Relaxed structures from a DFT study of the coincidence interface of Rh(111) with β-Si3N4(0001)

They can include metastable forms and reference structures, such as a clean host or a free molecule. Learned potentials proposed many of the starting structures, and made any amorphous part.

A periodic cell (N96Rh126Si72), relaxed in r2SCAN with the first 67 atoms held:
294
Lattice="13.4368 0 0 -6.7184 11.6366 0 0 0 22.7301" pbc="T T T"
Rh 6.217 4.758 0.841
Rh -0.51 6.887 0.841
Rh -5.709 11.634 0.841
Rh 10.272 2.327 0.877
Rh 3.595 9.337 0.877
Rh -0.433 11.614 0.877
Rh -0.466 2.345 1.01
Rh 4.921 2.306 1.01
Rh 8.904 4.659 0.961
Rh 2.261 6.991 1.01
Rh -1.768 9.264 0.961
Rh 6.298 9.356 0.961
Rh 3.647 0.031 1.137
Rh 11.728 0.051 1.093
Rh 7.529 2.377 1.093
Rh -1.8 4.586 1.137
Rh -3.114 6.835 1.127
Rh 4.869 7.025 1.137
Rh 7.474 7.039 1.127
Rh 0.896 9.215 1.093
Rh -4.362 9.404 1.127
Rh 8.957 0.002 1.156
Rh 2.267 2.318 1.193
Rh 0.871 4.637 1.193
Rh 3.578 4.687 1.193
N 11.208 1.064 20.374
N 2.041 1.397 20.367
N 6.912 1.42 20.374
Si 5.164 1.6 20.437
Si -1.199 2.488 20.437
N 4.489 4.951 20.367
N 0.186 5.294 20.367
N 8.804 5.269 20.372
Si 2.751 7.554 20.437
N -2.246 8.872 20.372
N 6.876 9.138 20.372
N 2.033 9.158 20.374
Si 9.484 3.67 20.473
N -2.229 3.908 20.545
Si -1.53 5.523 20.49
Si 5.545 6.323 20.49
N 4.496 7.736 20.545
Si 5.152 9.348 20.473
Si -1.201 10.26 20.473
Si -4.018 11.432 20.49
N -2.269 11.634 20.545
N 2.239 3.881 21.673
N 8.957 0.002 21.762
Si 10.708 0.246 21.806
Si 7.87 1.396 21.806
Si 1.521 2.25 21.777
N -0.155 2.424 21.754
N 4.697 2.535 21.754
Si 4.01 4.075 21.777
Si 1.185 5.318 21.777
Si 8.342 6.039 21.846
N 2.175 6.682 21.754
N -4.48 7.76 21.757
Si -2.683 8.087 21.846
Si 7.775 9.152 21.846
Si 1.574 10 21.806
N 9.006 2.753 21.892
N 6.59 6.101 21.89
N -1.86 6.539 21.89
N 4.597 10.22 21.892
N -0.169 10.305 21.892
N -4.733 10.638 21.89
Rh 0.877 1.537 3.237
Rh 6.274 1.536 3.164
Rh 11.608 1.556 3.161
Rh 4.935 3.879 3.243
Rh 0.872 6.231 3.239
Rh 8.919 6.191 3.226
Rh -3.11 8.521 3.229
Rh 2.236 8.559 3.167
Rh 7.603 8.575 3.226
Rh 3.623 1.553 3.294
Rh 8.941 1.572 3.262
Rh -0.481 3.844 3.299
Rh 2.227 3.883 3.35
Rh 7.59 3.893 3.272
Rh 10.288 3.866 3.276
Rh -1.789 6.197 3.268
Rh 6.241 6.198 3.252
Rh 3.548 6.25 3.292
Rh -0.461 8.526 3.281
Rh 4.899 8.551 3.262
Rh -4.479 10.883 3.268
Rh -1.784 10.87 3.278
Rh 0.872 10.859 3.268
Rh 3.578 10.862 3.264
Rh 6.275 10.868 3.268
Rh 2.205 0.796 5.436
Rh 7.594 0.798 5.423
Rh 10.279 0.779 5.405
Rh 12.957 0.792 5.425
Rh 8.938 3.128 5.447
Rh -0.443 5.442 5.434
Rh 4.904 5.415 5.426
Rh 7.587 5.438 5.44
Rh 10.278 5.442 5.443
Rh -1.8 7.756 5.447
Rh 3.546 7.78 5.45
Rh 6.256 7.756 5.406
Rh 8.943 7.765 5.362
Rh -3.151 10.085 5.445
Rh 2.2 10.088 5.422
Rh 4.907 10.08 5.435
Rh 7.6 10.096 5.433
Rh 4.926 0.792 5.465
Rh 0.857 3.11 5.489
Rh 3.575 3.088 5.477
Rh 6.253 3.099 5.451
Rh 11.623 3.09 5.467
Rh 2.238 5.453 5.481
Rh 0.889 7.773 5.463
Rh -0.478 10.091 5.467
Rh 0.843 0.015 7.59
Rh 3.524 0.035 7.581
Rh 6.239 0.047 7.631
Rh 8.912 0.013 7.583
Rh 10.285 2.325 7.612
Rh 7.611 2.384 7.649
Rh 3.566 4.647 7.637
Rh 6.25 4.643 7.611
Rh -1.776 4.678 7.577
Rh 0.886 4.672 7.637
Rh -3.197 7.015 7.617
Rh -0.45 7.003 7.62
Rh 4.896 6.954 7.564
Rh 7.631 7.022 7.608
Rh -4.498 9.282 7.627
Rh 3.521 9.299 7.611
Rh 6.235 9.263 7.6
Rh 4.873 11.629 7.571
Rh -0.459 2.334 7.742
Rh 2.198 2.33 7.656
Rh 4.889 2.35 7.747
Rh 8.968 4.684 7.654
Rh 2.207 6.979 7.741
Rh -1.847 9.337 7.659
Rh 0.81 9.327 7.681
Rh 6.16 10.811 9.639
Rh 6.319 6.222 9.656
Rh -1.84 6.266 9.673
Rh -4.562 10.825 9.687
Rh 3.494 10.846 9.744
Rh 11.557 1.442 9.819
Rh 6.355 1.642 9.835
Rh 8.954 1.57 9.784
Rh 10.446 3.845 9.772
Rh 2.219 3.886 9.779
Rh 4.799 8.444 9.78
Rh 2.096 8.619 9.847
Rh 0.827 10.91 9.816
Rh -1.883 11.029 9.772
Rh 7.661 3.929 9.909
Rh 8.965 6.22 9.946
Rh -3.183 8.572 9.948
Rh -0.544 8.579 9.948
Rh 3.523 1.715 10.016
Rh -0.31 3.845 9.957
Rh 4.954 3.961 9.971
Rh 3.46 6.122 9.957
Rh 0.805 6.227 9.995
Rh 7.559 8.566 9.955
Rh 0.851 1.41 10.162
N 2.144 1.361 11.801
Si 5.083 1.543 11.849
Si -1.084 2.602 11.816
Si 9.327 3.682 11.794
N 4.522 4.968 11.766
N 0.165 5.269 11.763
N 8.659 5.266 11.775
Si -1.559 5.53 11.788
Si 5.624 6.309 11.795
Si 2.826 7.483 11.834
N -2.138 8.707 11.758
Si 5.304 9.386 11.788
Si -1.1 10.092 11.796
Si -3.992 11.334 11.816
N 11.451 1.125 11.908
N 6.777 1.361 11.865
N 11.107 3.91 11.864
N 4.6 7.773 11.87
N 2.196 9.063 11.877
N 7.024 9.208 11.879
N -2.218 11.48 11.871
Rh 6.348 11.456 12.045
N 8.971 0.003 13.084
Si 7.878 1.391 13.147
N 2.27 3.882 13.082
Si 1.596 9.995 13.15
Si 10.676 0.257 13.198
Si 1.613 2.285 13.192
N 8.922 2.803 13.225
Si 3.995 4.082 13.16
Si 1.212 5.265 13.16
Si 8.263 6.145 13.198
N -4.422 7.719 13.181
Si -2.691 7.904 13.188
N -0.146 10.144 13.234
N 4.808 10.307 13.232
N -0.124 2.522 13.277
N 4.644 2.46 13.257
N -2.001 6.327 13.259
N 6.543 6.336 13.265
N 2.27 6.653 13.251
Si 8.004 9.121 13.259
N -4.433 10.542 13.3
N 6.954 1.419 14.646
N -2.224 3.862 14.637
N 4.509 4.907 14.633
N 0.244 5.301 14.634
N 8.74 5.274 14.65
N 4.499 7.77 14.632
N -2.195 8.772 14.64
N 2.056 9.182 14.646
N -2.199 11.627 14.646
N 11.215 1.045 14.662
N 2.038 1.403 14.654
Si 5.212 1.606 14.669
Si -1.172 2.463 14.674
Si 9.458 3.673 14.656
Si -1.505 5.469 14.674
Si 5.533 6.336 14.672
Si 2.746 7.568 14.66
N 6.979 9.172 14.685
Si 5.241 9.365 14.689
Si -1.165 10.196 14.655
Si -3.944 11.438 14.698
Si 10.719 0.19 16.094
Si 7.934 1.414 16.079
Si 1.55 2.263 16.089
N -0.203 2.435 16.111
N 4.729 2.464 16.1
N 8.962 2.841 16.104
N 2.257 3.874 16.062
Si 4.006 4.067 16.075
Si 1.217 5.296 16.076
Si 8.266 6.139 16.089
N -1.988 6.333 16.109
N 6.512 6.321 16.115
N 2.243 6.728 16.097
N -4.456 7.748 16.095
Si -2.707 7.939 16.084
Si 7.949 9.168 16.123
Si 1.551 10.025 16.079
N -0.2 10.192 16.105
N 4.74 10.227 16.111
N -4.465 10.6 16.134
N 2.257 11.634 16.066
N 11.222 1.026 17.531
N 2.015 1.405 17.531
N 6.954 1.437 17.521
Si 5.2 1.607 17.542
Si -1.191 2.46 17.546
N 4.509 4.908 17.518
N 0.231 5.319 17.517
N 8.732 5.283 17.532
Si 2.743 7.567 17.541
N -2.208 8.785 17.525
N 2.016 9.172 17.525
N 6.949 9.192 17.544
Si 9.462 3.683 17.554
N -2.229 3.878 17.564
Si -1.521 5.49 17.564
Si 5.535 6.336 17.564
N 4.494 7.756 17.563
Si 5.199 9.363 17.564
Si -1.186 10.217 17.551
Si -3.974 11.441 17.579
N -2.226 11.634 17.568
N 8.962 0 18.983
Si 10.709 0.183 18.963
Si 7.929 1.423 18.961
Si 1.53 2.271 18.959
N -0.219 2.453 18.975
N 4.714 2.46 18.969
N 8.968 2.84 19.001
N 2.245 3.881 18.966
Si 3.998 4.066 18.953
Si 1.206 5.305 18.956
Si 8.264 6.144 18.971
N 6.515 6.318 19.011
N -2.002 6.356 19.006
N 2.241 6.728 18.969
N -4.471 7.757 18.992
Si -2.724 7.958 18.969
Si 7.919 9.168 18.983
Si 1.528 10.031 18.959
N -0.218 10.218 19.002
N 4.701 10.213 19.002
N -4.494 10.595 19.016

A periodic cell (N96Rh126Si72), relaxed in r2SCAN with the first 67 atoms held:
294
Lattice="13.4368 0 0 -6.7184 11.6366 0 0 0 22.7301" pbc="T T T"
Rh 6.217 4.758 0.841
Rh -0.51 6.887 0.841
Rh -5.709 11.634 0.841
Rh 10.272 2.327 0.877
Rh 3.595 9.337 0.877
Rh -0.433 11.614 0.877
Rh -0.466 2.345 1.01
Rh 4.921 2.306 1.01
Rh 8.904 4.659 0.961
Rh 2.261 6.991 1.01
Rh -1.768 9.264 0.961
Rh 6.298 9.356 0.961
Rh 3.647 0.031 1.137
Rh 11.728 0.051 1.093
Rh 7.529 2.377 1.093
Rh -1.8 4.586 1.137
Rh -3.114 6.835 1.127
Rh 4.869 7.025 1.137
Rh 7.474 7.039 1.127
Rh 0.896 9.215 1.093
Rh -4.362 9.404 1.127
Rh 8.957 0.002 1.156
Rh 2.267 2.318 1.193
Rh 0.871 4.637 1.193
Rh 3.578 4.687 1.193
N 11.208 1.064 20.374
N 2.041 1.397 20.367
N 6.912 1.42 20.374
Si 5.164 1.6 20.437
Si -1.199 2.488 20.437
N 4.489 4.951 20.367
N 0.186 5.294 20.367
N 8.804 5.269 20.372
Si 2.751 7.554 20.437
N -2.246 8.872 20.372
N 6.876 9.138 20.372
N 2.033 9.158 20.374
Si 9.484 3.67 20.473
N -2.229 3.908 20.545
Si -1.53 5.523 20.49
Si 5.545 6.323 20.49
N 4.496 7.736 20.545
Si 5.152 9.348 20.473
Si -1.201 10.26 20.473
Si -4.018 11.432 20.49
N -2.269 11.634 20.545
N 2.239 3.881 21.673
N 8.957 0.002 21.762
Si 10.708 0.246 21.806
Si 7.87 1.396 21.806
Si 1.521 2.25 21.777
N -0.155 2.424 21.754
N 4.697 2.535 21.754
Si 4.01 4.075 21.777
Si 1.185 5.318 21.777
Si 8.342 6.039 21.846
N 2.175 6.682 21.754
N -4.48 7.76 21.757
Si -2.683 8.087 21.846
Si 7.775 9.152 21.846
Si 1.574 10 21.806
N 9.006 2.753 21.892
N 6.59 6.101 21.89
N -1.86 6.539 21.89
N 4.597 10.22 21.892
N -0.169 10.305 21.892
N -4.733 10.638 21.89
Rh 0.882 1.528 3.238
Rh 6.282 1.526 3.163
Rh 11.62 1.545 3.167
Rh 4.946 3.876 3.236
Rh 0.88 6.225 3.236
Rh 8.926 6.184 3.225
Rh -3.106 8.514 3.229
Rh 2.245 8.551 3.165
Rh 7.61 8.568 3.23
Rh 3.626 1.547 3.297
Rh 8.956 1.556 3.262
Rh -0.474 3.836 3.295
Rh 2.237 3.875 3.348
Rh 7.601 3.888 3.268
Rh 10.296 3.856 3.266
Rh -1.779 6.192 3.257
Rh 3.557 6.246 3.294
Rh 6.248 6.203 3.266
Rh -0.454 8.514 3.275
Rh 4.911 8.543 3.275
Rh 0.881 10.844 3.26
Rh -4.475 10.875 3.267
Rh -1.778 10.86 3.273
Rh 3.592 10.85 3.27
Rh 6.281 10.861 3.279
Rh 2.218 0.784 5.431
Rh 7.615 0.761 5.399
Rh 10.31 0.753 5.426
Rh 6.267 3.076 5.427
Rh 8.964 3.097 5.435
Rh -0.433 5.43 5.428
Rh 4.915 5.407 5.433
Rh 7.603 5.425 5.432
Rh 10.299 5.426 5.42
Rh -1.792 7.741 5.442
Rh 8.948 7.748 5.37
Rh 6.271 7.754 5.449
Rh -5.825 10.088 5.445
Rh -3.142 10.069 5.443
Rh 2.221 10.07 5.421
Rh 4.94 0.774 5.462
Rh 12.972 0.773 5.455
Rh 0.869 3.101 5.48
Rh 3.584 3.075 5.481
Rh 11.636 3.071 5.456
Rh 2.245 5.44 5.469
Rh 0.904 7.756 5.46
Rh 3.566 7.765 5.458
Rh -0.469 10.069 5.452
Rh 4.93 10.067 5.461
Rh 0.869 0.004 7.611
Rh 3.542 0.016 7.575
Rh 6.261 0.012 7.616
Rh 2.219 2.324 7.642
Rh 7.631 2.299 7.578
Rh 10.328 2.293 7.62
Rh 3.585 4.637 7.635
Rh 6.276 4.609 7.571
Rh -1.763 4.654 7.572
Rh 0.898 4.66 7.633
Rh 8.996 4.653 7.606
Rh 4.927 6.928 7.597
Rh -3.186 6.985 7.612
Rh -0.443 6.987 7.614
Rh 7.636 6.993 7.634
Rh -4.488 9.252 7.621
Rh 3.544 9.282 7.623
Rh 2.233 11.611 7.59
Rh -0.438 2.318 7.742
Rh 4.904 2.329 7.736
Rh 2.214 6.969 7.715
Rh -1.837 9.317 7.655
Rh 0.824 9.306 7.653
Rh 6.262 9.265 7.658
Rh 4.939 11.579 7.664
Rh 7.717 3.787 9.674
Rh 6.356 6.16 9.715
Rh -1.829 6.251 9.664
Rh -4.527 10.802 9.673
Rh 11.63 1.409 9.844
Rh 8.994 1.507 9.767
Rh 6.387 1.575 9.826
Rh 10.439 3.835 9.785
Rh 2.237 3.896 9.774
Rh 4.82 8.416 9.769
Rh 2.103 8.605 9.819
Rh 3.56 10.811 9.805
Rh 0.855 10.882 9.795
Rh -1.855 11.015 9.773
Rh 4.932 3.933 9.945
Rh 3.461 6.151 9.921
Rh 8.984 6.161 9.944
Rh -3.16 8.551 9.946
Rh -0.532 8.567 9.932
Rh 6.253 10.795 9.898
Rh 0.914 1.478 9.991
Rh 3.53 1.696 9.992
Rh -0.313 3.838 9.973
Rh 0.815 6.218 9.991
Rh 7.596 8.501 9.957
N 2.08 1.391 11.755
Si 5.062 1.582 11.845
Si -1.179 2.596 11.841
Si 9.32 3.732 11.803
Rh 6.762 4.551 11.803
N 4.623 4.97 11.845
N 0.152 5.292 11.764
Si -1.567 5.575 11.795
Si 5.543 6.514 11.811
Si 2.778 7.527 11.817
N -2.143 8.732 11.762
N 6.958 9.242 11.798
Si 5.262 9.562 11.791
Si -1.123 10.121 11.802
Si -4.022 11.394 11.789
N 11.245 1.235 11.876
N 6.758 1.475 11.88
N 11.092 3.968 11.864
N 8.696 5.352 11.889
N 4.538 7.918 11.872
N 2.101 9.086 11.851
N -2.237 11.517 11.866
N 8.953 0.032 13.089
N 2.252 3.906 13.072
Si 1.576 10.037 13.148
Si 10.696 0.277 13.158
Si 7.872 1.415 13.158
Si 1.566 2.301 13.156
N -0.165 2.534 13.249
N 8.878 2.864 13.237
Si 3.972 4.094 13.206
Si 1.199 5.29 13.155
N 2.269 6.673 13.24
N -4.445 7.832 13.185
Si -2.703 7.961 13.196
Si 7.943 9.225 13.203
N -0.171 10.191 13.236
N 4.734 10.331 13.24
N 4.606 2.472 13.271
Si 8.301 6.268 13.29
N -2.034 6.369 13.265
N 6.531 6.395 13.296
N -4.488 10.621 13.263
N 4.49 0.014 14.645
N 2.011 1.441 14.632
N -2.24 3.893 14.635
N 0.229 5.33 14.629
N 4.48 7.788 14.639
N 2.026 9.197 14.638
N 11.195 1.072 14.652
N 6.933 1.445 14.651
Si 5.19 1.622 14.676
Si -1.194 2.476 14.662
Si 9.444 3.71 14.666
N 4.499 4.924 14.663
N 8.74 5.332 14.692
Si -1.522 5.498 14.674
Si 5.504 6.365 14.717
Si 2.727 7.592 14.656
N -2.209 8.807 14.651
N 6.944 9.212 14.65
Si 5.195 9.409 14.654
Si -1.183 10.232 14.661
Si -3.978 11.478 14.676
N 8.96 0.018 16.067
Si 10.706 0.212 16.077
Si 7.92 1.433 16.079
Si 1.531 2.285 16.077
N -0.219 2.46 16.101
N 4.713 2.478 16.111
N 8.941 2.869 16.106
N 2.242 3.895 16.063
Si 3.99 4.079 16.098
Si 1.203 5.316 16.073
Si 8.253 6.172 16.129
N 6.499 6.341 16.141
N -2.001 6.359 16.114
N 2.23 6.745 16.092
N -4.475 7.779 16.097
Si -2.723 7.966 16.089
Si 7.921 9.198 16.093
Si 1.538 10.045 16.075
N -0.213 10.218 16.108
N 4.716 10.244 16.105
N -4.488 10.627 16.112
N 11.212 1.039 17.526
N 2.002 1.419 17.518
N 6.944 1.45 17.525
Si 5.191 1.616 17.546
Si -1.201 2.472 17.541
N 4.499 4.919 17.534
N 0.221 5.333 17.516
N 8.727 5.299 17.549
Si 2.731 7.58 17.538
N -2.219 8.801 17.531
N 2.004 9.183 17.52
N 6.936 9.209 17.53
N 4.48 0.008 17.568
Si 9.454 3.697 17.559
N -2.239 3.893 17.564
Si -1.53 5.505 17.564
Si 5.52 6.352 17.584
N 4.48 7.769 17.567
Si 5.186 9.38 17.551
Si -1.195 10.231 17.554
Si -3.988 11.454 17.566
N 8.959 0.005 18.984
Si 10.707 0.189 18.958
Si 7.926 1.427 18.959
Si 1.523 2.273 18.956
N -0.225 2.458 18.971
N 4.707 2.463 18.974
N 8.963 2.846 19.001
N 2.238 3.884 18.968
Si 3.989 4.068 18.961
Si 1.201 5.31 18.953
Si 8.26 6.155 18.984
N 6.511 6.328 19.019
N -2.007 6.364 19.01
N 2.235 6.734 18.967
N -4.479 7.766 18.993
Si -2.731 7.965 18.97
Si 7.91 9.178 18.972
Si 1.525 10.036 18.959
N -0.222 10.226 19.002
N 4.699 10.219 19.001
N -4.502 10.605 19.007

A slab (N96Rh125Si72), relaxed in r2SCAN with the first 67 atoms held:
293
Lattice="13.4368 0 0 -6.7184 11.6366 0 0 0 33.9664" pbc="T T F"
N 11.208 1.063 15.118
N 2.041 1.396 15.111
N 6.912 1.42 15.118
N 4.489 4.951 15.111
N 0.187 5.293 15.111
N 8.804 5.268 15.116
N -2.246 8.872 15.116
N 6.876 9.137 15.116
N 2.033 9.157 15.118
Si 5.164 1.599 15.18
Si -1.199 2.487 15.18
Si 9.484 3.669 15.217
Si -1.53 5.523 15.234
Si 5.546 6.323 15.234
Si 2.751 7.554 15.18
Si 5.152 9.348 15.217
Si -1.201 10.26 15.217
Si -4.018 11.432 15.234
N -2.229 3.907 15.289
N 4.496 7.736 15.289
N -2.269 11.634 15.289
N 2.239 3.88 16.417
N 8.957 0.001 16.505
Si 10.708 0.245 16.55
Si 7.87 1.396 16.55
Si 1.521 2.249 16.521
N -0.155 2.424 16.498
N 4.697 2.535 16.498
Si 4.01 4.074 16.521
Si 1.185 5.317 16.521
N 2.175 6.682 16.498
N -4.48 7.759 16.501
Si 1.574 9.999 16.55
N 9.006 2.753 16.636
Si 8.342 6.039 16.59
N 6.59 6.101 16.634
N -1.86 6.539 16.634
Si -2.683 8.087 16.59
Si 7.775 9.151 16.59
N 4.597 10.22 16.636
N -0.169 10.304 16.636
N -4.733 10.638 16.634
Rh 6.217 4.757 18.315
Rh -0.51 6.887 18.315
Rh -5.709 11.633 18.315
Rh 10.272 2.327 18.351
Rh 8.904 4.658 18.435
Rh -1.767 9.263 18.435
Rh 3.595 9.336 18.351
Rh 6.298 9.356 18.435
Rh -0.433 11.614 18.351
Rh -0.466 2.344 18.484
Rh 4.921 2.306 18.484
Rh 2.261 6.99 18.484
Rh 3.647 0.03 18.611
Rh 8.957 0.001 18.63
Rh 11.728 0.05 18.567
Rh 7.529 2.376 18.567
Rh -1.799 4.586 18.611
Rh -3.114 6.835 18.601
Rh 4.869 7.025 18.611
Rh 7.474 7.038 18.601
Rh 0.896 9.214 18.567
Rh -4.362 9.404 18.601
Rh 2.267 2.317 18.666
Rh 0.871 4.637 18.666
Rh 3.578 4.686 18.666
N 11.194 3.882 6.288
N 4.481 7.761 6.288
N -2.24 11.635 6.288
N 11.188 1.04 6.488
N 2.023 1.425 6.49
N 6.942 1.414 6.488
N 4.473 4.921 6.49
N 0.22 5.294 6.49
N 8.737 5.308 6.493
N -2.247 8.794 6.493
N 2.023 9.187 6.488
N 6.944 9.175 6.493
Si 2.786 0.04 6.738
Si 5.36 1.444 6.73
Si 12.005 2.395 6.73
Si 9.502 3.923 6.737
Si -1.361 5.326 6.738
Si 5.291 6.274 6.738
Si 2.787 7.801 6.73
Si 5.363 9.205 6.737
Si -1.43 10.149 6.737
N 8.957 0.001 7.883
Si 10.698 0.184 7.851
Si 7.929 1.417 7.851
Si 1.527 2.28 7.851
N 4.665 2.42 7.945
N -0.239 2.509 7.945
N 2.239 3.88 7.884
Si 3.98 4.064 7.851
Si 1.209 5.296 7.851
Si 8.245 6.16 7.858
N 2.29 6.712 7.945
N -4.48 7.759 7.89
Si -2.739 7.942 7.858
Si 7.929 9.175 7.858
Si 1.527 10.039 7.851
N 9.008 2.833 7.953
N -2.055 6.299 7.956
N 6.48 6.389 7.956
N 4.666 10.178 7.953
N -0.239 10.266 7.953
N -4.427 10.589 7.956
N 4.479 0.001 9.36
N 11.226 0.994 9.37
N 1.965 1.417 9.371
N 6.963 1.469 9.37
Si 5.214 1.614 9.414
Si -1.211 2.436 9.414
Si 9.432 3.71 9.423
N -2.241 3.88 9.36
N 4.509 4.875 9.371
N 0.242 5.349 9.371
N 8.684 5.297 9.377
Si -1.506 5.494 9.427
Si 5.509 6.317 9.427
Si 2.713 7.59 9.414
N 4.478 7.76 9.36
N -2.211 8.753 9.377
N 1.965 9.177 9.37
N 6.962 9.227 9.377
Si 5.214 9.372 9.423
Si -1.211 10.194 9.423
Si -4.005 11.467 9.427
N 8.957 0.001 10.821
Si 10.702 0.186 10.812
Si 7.925 1.42 10.812
Si 1.527 2.274 10.812
N -0.227 2.454 10.837
N 4.706 2.458 10.837
N 2.239 3.88 10.824
Si 3.985 4.067 10.812
Si 1.204 5.299 10.812
Si 8.246 6.154 10.82
N 2.237 6.728 10.837
N -4.48 7.759 10.831
Si -2.735 7.946 10.82
Si 7.923 9.177 10.82
Si 1.526 10.034 10.812
N 8.956 2.849 10.851
N -2.013 6.338 10.854
N 6.493 6.333 10.854
N -0.227 10.213 10.851
N 4.706 10.215 10.851
N -4.483 10.606 10.854
N 4.475 -0.001 12.305
N 11.214 1.024 12.259
N 1.995 1.409 12.26
N 6.943 1.444 12.259
Si 5.189 1.607 12.282
Si -1.205 2.461 12.282
Si 9.451 3.693 12.3
N -2.24 3.884 12.305
N 4.501 4.904 12.26
N 0.22 5.327 12.26
N 8.719 5.291 12.267
Si -1.53 5.494 12.308
Si 5.521 6.337 12.308
Si 2.732 7.572 12.282
N 4.481 7.757 12.305
N -2.224 8.787 12.267
N 1.996 9.172 12.259
N 6.939 9.199 12.267
Si 5.189 9.364 12.3
Si -1.205 10.22 12.3
Si -3.993 11.446 12.308
N 8.957 0.001 13.728
Si 10.706 0.185 13.699
Si 7.924 1.424 13.699
Si 1.523 2.269 13.696
N -0.227 2.453 13.712
N 4.708 2.458 13.712
N 8.962 2.844 13.744
N 2.239 3.88 13.714
Si 3.992 4.066 13.696
Si 1.201 5.305 13.696
Si 8.258 6.146 13.711
N 2.236 6.729 13.712
N -4.48 7.759 13.735
Si -2.733 7.96 13.711
Si 7.91 9.171 13.711
Si 1.524 10.032 13.699
N -0.225 10.221 13.744
N 4.698 10.213 13.744
N 6.508 6.319 13.752
N -2.008 6.358 13.752
N -4.502 10.6 13.752
Rh 6.285 1.534 20.641
Rh 11.62 1.549 20.641
Rh 2.247 8.558 20.641
Rh 0.891 1.529 20.714
Rh 4.949 3.888 20.714
Rh 10.288 3.859 20.742
Rh 0.876 6.223 20.714
Rh 8.923 6.191 20.705
Rh -3.105 8.513 20.705
Rh 4.915 8.556 20.742
Rh 7.616 8.573 20.705
Rh -1.768 10.861 20.742
Rh 3.63 1.544 20.77
Rh 8.954 1.559 20.752
Rh -0.48 3.843 20.77
Rh 2.239 3.88 20.824
Rh 7.599 3.894 20.755
Rh -1.785 6.189 20.754
Rh 6.251 6.21 20.754
Rh 3.566 6.253 20.77
Rh -0.454 8.515 20.755
Rh -4.468 10.877 20.754
Rh 0.891 10.857 20.752
Rh 3.589 10.861 20.752
Rh 6.289 10.868 20.755
Rh -0.44 0.776 22.926
Rh 2.244 0.78 22.943
Rh 4.942 0.778 22.934
Rh 7.616 0.782 22.922
Rh 10.304 0.772 22.922
Rh 6.266 3.112 22.926
Rh 8.947 3.111 22.937
Rh 11.638 3.09 22.934
Rh -0.448 5.426 22.943
Rh 4.921 5.434 22.943
Rh 7.597 5.439 22.945
Rh 10.29 5.423 22.924
Rh -1.791 7.741 22.945
Rh -4.48 7.759 22.886
Rh 0.89 7.752 22.926
Rh 3.573 7.772 22.934
Rh 6.268 7.773 22.924
Rh -5.808 10.097 22.945
Rh -3.123 10.081 22.924
Rh -0.45 10.074 22.937
Rh 2.233 10.086 22.922
Rh 4.937 10.091 22.937
Rh 0.887 3.106 22.958
Rh 3.585 3.097 22.958
Rh 2.244 5.438 22.958
Rh 0.891 0.006 25.123
Rh 8.957 0.001 25.11
Rh 11.643 0.005 25.121
Rh -0.459 2.325 25.11
Rh 2.241 2.329 25.136
Rh 4.934 2.322 25.11
Rh 7.611 2.325 25.121
Rh 10.295 2.325 25.103
Rh -1.798 4.651 25.122
Rh 0.894 4.654 25.136
Rh 3.581 4.658 25.136
Rh 6.268 4.65 25.123
Rh 8.954 4.656 25.118
Rh -3.145 6.979 25.097
Rh -0.443 6.985 25.123
Rh 2.241 6.994 25.11
Rh 4.925 6.991 25.122
Rh 7.615 6.993 25.097
Rh -4.472 9.305 25.097
Rh -1.791 9.308 25.118
Rh 0.9 9.31 25.121
Rh 3.583 9.318 25.103
Rh 6.271 9.313 25.118
Rh -3.129 11.635 25.122
Rh -0.443 11.634 25.103
Rh 3.587 1.549 27.272
Rh 6.27 1.549 27.266
Rh 8.955 1.549 27.262
Rh 0.894 1.552 27.268
Rh 11.641 1.554 27.266
Rh -0.454 3.878 27.272
Rh 2.239 3.88 27.286
Rh 4.928 3.879 27.268
Rh 7.613 3.881 27.271
Rh 10.299 3.88 27.268
Rh -1.791 6.21 27.253
Rh 0.895 6.209 27.268
Rh 3.584 6.213 27.272
Rh 6.272 6.205 27.253
Rh 8.957 6.211 27.255
Rh -3.139 8.532 27.255
Rh -0.449 8.533 27.271
Rh 2.242 8.537 27.266
Rh 4.927 8.537 27.268
Rh 7.617 8.534 27.255
Rh -4.483 10.861 27.253
Rh -1.791 10.86 27.268
Rh 0.899 10.862 27.262
Rh 3.581 10.866 27.262
Rh 6.271 10.862 27.271
